Relaxed structures from a DFT study of CH3CHCHC adsorbed on Si-terminated CoSi2(111)

They can include metastable forms and reference structures, such as a clean host or a free molecule. Learned potentials proposed many of the starting structures, and made any amorphous part.

A slab (C4Co36H5Si72), relaxed in rev-vdW-DF2 with the first 54 atoms held:
117
Lattice="11.3475 0 0 -5.6737 9.8272 0 0 0 27.5" pbc="T T F"
Si 0 2.184 6
Si 3.783 2.184 6
Si 7.565 2.184 6
Si -1.891 5.46 6
Si 1.891 5.46 6
Si 5.674 5.46 6
Si -3.782 8.735 6
Si 0 8.735 6
Si 3.783 8.735 6
Co 1.891 1.092 6.772
Co 5.674 1.092 6.772
Co 9.456 1.092 6.772
Co 0 4.368 6.772
Co 3.783 4.368 6.772
Co 7.565 4.368 6.772
Co -1.891 7.643 6.772
Co 1.891 7.643 6.772
Co 5.674 7.643 6.772
Si 0 0 7.544
Si 3.783 0 7.544
Si 7.565 0 7.544
Si -1.891 3.276 7.544
Si 1.891 3.276 7.544
Si 5.674 3.276 7.544
Si -3.783 6.552 7.544
Si 0 6.552 7.544
Si 3.783 6.552 7.544
Si 1.891 1.092 9.088
Si 5.674 1.092 9.088
Si 9.456 1.092 9.088
Si 0 4.368 9.088
Si 3.783 4.368 9.088
Si 7.565 4.368 9.088
Si -1.891 7.643 9.088
Si 1.891 7.643 9.088
Si 5.674 7.643 9.088
Co 0 0 9.861
Co 3.783 0 9.861
Co 7.565 0 9.861
Co -1.891 3.276 9.861
Co 1.891 3.276 9.861
Co 5.674 3.276 9.861
Co -3.783 6.552 9.861
Co 0 6.552 9.861
Co 3.783 6.552 9.861
Si 0 2.184 10.633
Si 3.783 2.184 10.633
Si 7.565 2.184 10.633
Si -1.891 5.46 10.633
Si 1.891 5.46 10.633
Si 5.674 5.46 10.633
Si -3.782 8.735 10.633
Si 0 8.735 10.633
Si 3.783 8.735 10.633
Si -1.865 3.259 12.177
Si 1.919 3.258 12.191
Si 5.711 3.261 12.197
Si -3.752 6.528 12.183
Si 0.024 6.531 12.194
Si 3.814 6.53 12.192
Si -5.649 9.804 12.191
Si -1.863 9.811 12.19
Si 1.917 9.819 12.19
Co 0.025 2.161 12.941
Co 3.808 2.17 12.942
Co 7.598 2.17 12.949
Co 1.922 5.443 12.941
Co 5.701 5.446 12.945
Co -3.757 8.715 12.945
Co 0.026 8.726 12.933
Co 3.797 8.717 12.927
Co -1.867 5.437 12.956
Si 1.916 1.073 13.699
Si 5.7 1.083 13.711
Si 9.477 1.078 13.707
Si 0.021 4.349 13.689
Si 3.811 4.358 13.716
Si 7.584 4.356 13.727
Si -1.871 7.625 13.69
Si 1.905 7.631 13.707
Si 5.691 7.632 13.686
Si 0.044 2.146 15.241
Si 0.011 8.725 15.247
Si 3.777 8.738 15.235
Si 3.802 2.174 15.254
Si 7.603 2.199 15.268
Si -1.89 5.425 15.278
Si 1.907 5.445 15.255
Si 5.716 5.459 15.276
Si -3.776 8.714 15.274
Co 1.921 1.075 16.007
Co 5.703 1.084 16.015
Co 9.469 1.091 16.013
Co 0.014 4.328 15.976
Co 3.805 4.372 16.024
Co -1.884 7.621 15.972
Co 1.895 7.632 16.013
Co 5.657 7.648 15.966
Co 7.551 4.372 16.084
Si -0.001 6.537 16.643
Si 5.647 3.248 16.66
Si 1.911 3.27 16.669
Si 3.778 6.564 16.673
Si -1.866 9.805 16.668
Si 1.902 9.811 16.675
Si 5.677 9.815 16.657
Si -1.8 3.196 16.825
Si -3.809 6.603 16.809
C 8.443 4.258 17.814
C -2.948 5.119 18.845
C 7.507 6.318 18.752
H 6.449 6.029 18.907
H -4.105 8.366 19.436
H -2.421 7.795 19.483
C -3.467 7.493 19.643
H -2.267 5.031 19.703
H -3.59 7.233 20.707

A slab (C4Co36H5Si72), relaxed in rev-vdW-DF2 with the first 54 atoms held:
117
Lattice="11.3475 0 0 -5.6737 9.8272 0 0 0 27.5" pbc="T T F"
Si 0 2.184 6
Si 3.783 2.184 6
Si 7.565 2.184 6
Si -1.891 5.46 6
Si 1.891 5.46 6
Si 5.674 5.46 6
Si -3.782 8.735 6
Si 0 8.735 6
Si 3.783 8.735 6
Co 1.891 1.092 6.772
Co 5.674 1.092 6.772
Co 9.456 1.092 6.772
Co 0 4.368 6.772
Co 3.783 4.368 6.772
Co 7.565 4.368 6.772
Co -1.891 7.643 6.772
Co 1.891 7.643 6.772
Co 5.674 7.643 6.772
Si 0 0 7.544
Si 3.783 0 7.544
Si 7.565 0 7.544
Si -1.891 3.276 7.544
Si 1.891 3.276 7.544
Si 5.674 3.276 7.544
Si -3.783 6.552 7.544
Si 0 6.552 7.544
Si 3.783 6.552 7.544
Si 1.891 1.092 9.088
Si 5.674 1.092 9.088
Si 9.456 1.092 9.088
Si 0 4.368 9.088
Si 3.783 4.368 9.088
Si 7.565 4.368 9.088
Si -1.891 7.643 9.088
Si 1.891 7.643 9.088
Si 5.674 7.643 9.088
Co 0 0 9.861
Co 3.783 0 9.861
Co 7.565 0 9.861
Co -1.891 3.276 9.861
Co 1.891 3.276 9.861
Co 5.674 3.276 9.861
Co -3.783 6.552 9.861
Co 0 6.552 9.861
Co 3.783 6.552 9.861
Si 0 2.184 10.633
Si 3.783 2.184 10.633
Si 7.565 2.184 10.633
Si -1.891 5.46 10.633
Si 1.891 5.46 10.633
Si 5.674 5.46 10.633
Si -3.782 8.735 10.633
Si 0 8.735 10.633
Si 3.783 8.735 10.633
Si -1.864 3.266 12.191
Si 1.92 3.261 12.178
Si 5.695 3.263 12.181
Si -3.756 6.533 12.192
Si 0.041 6.533 12.191
Si 3.81 6.528 12.197
Si -5.646 9.812 12.19
Si -1.86 9.817 12.193
Si 1.921 9.815 12.189
Co 0.021 2.173 12.943
Co 7.586 2.175 12.946
Co 5.701 5.443 12.945
Co -1.859 5.455 12.929
Co -3.758 8.717 12.936
Co 0.033 8.718 12.933
Co 3.807 8.723 12.941
Co 3.802 2.175 12.957
Co 1.918 5.436 12.952
Si 1.908 1.081 13.689
Si 5.69 1.083 13.685
Si 9.47 1.083 13.7
Si 0.021 4.357 13.706
Si 3.809 4.356 13.733
Si 7.588 4.359 13.692
Si -1.867 7.638 13.704
Si 1.913 7.623 13.709
Si 5.694 7.627 13.709
Si -0.014 2.166 15.242
Si -1.845 5.463 15.236
Si -3.757 8.733 15.249
Si 0.032 8.729 15.246
Si 3.797 2.201 15.279
Si 7.584 2.194 15.276
Si 1.931 5.418 15.271
Si 5.696 5.426 15.279
Si 3.807 8.728 15.252
Co 1.887 1.099 15.975
Co 5.691 1.095 15.964
Co 9.464 1.079 16.008
Co 0.033 4.358 16.014
Co 7.615 4.384 15.974
Co -1.861 7.648 16.01
Co 1.911 7.619 16.013
Co 5.707 7.63 16.013
Co 3.84 4.376 16.092
Si 3.797 0.01 16.637
Si -1.873 3.281 16.657
Si -3.743 6.556 16.66
Si 0.011 6.551 16.677
Si 3.809 6.591 16.654
Si -5.662 9.817 16.666
Si 1.891 9.812 16.664
Si 1.811 3.235 16.822
Si 5.768 3.272 16.828
C 3.295 3.634 17.814
C 4.033 3.179 18.838
C 5.53 3.291 18.77
H 5.668 5.463 18.993
H 6.003 2.394 19.207
C 6.085 4.55 19.447
H 7.181 4.595 19.361
H 3.576 2.658 19.691
H 5.817 4.556 20.516
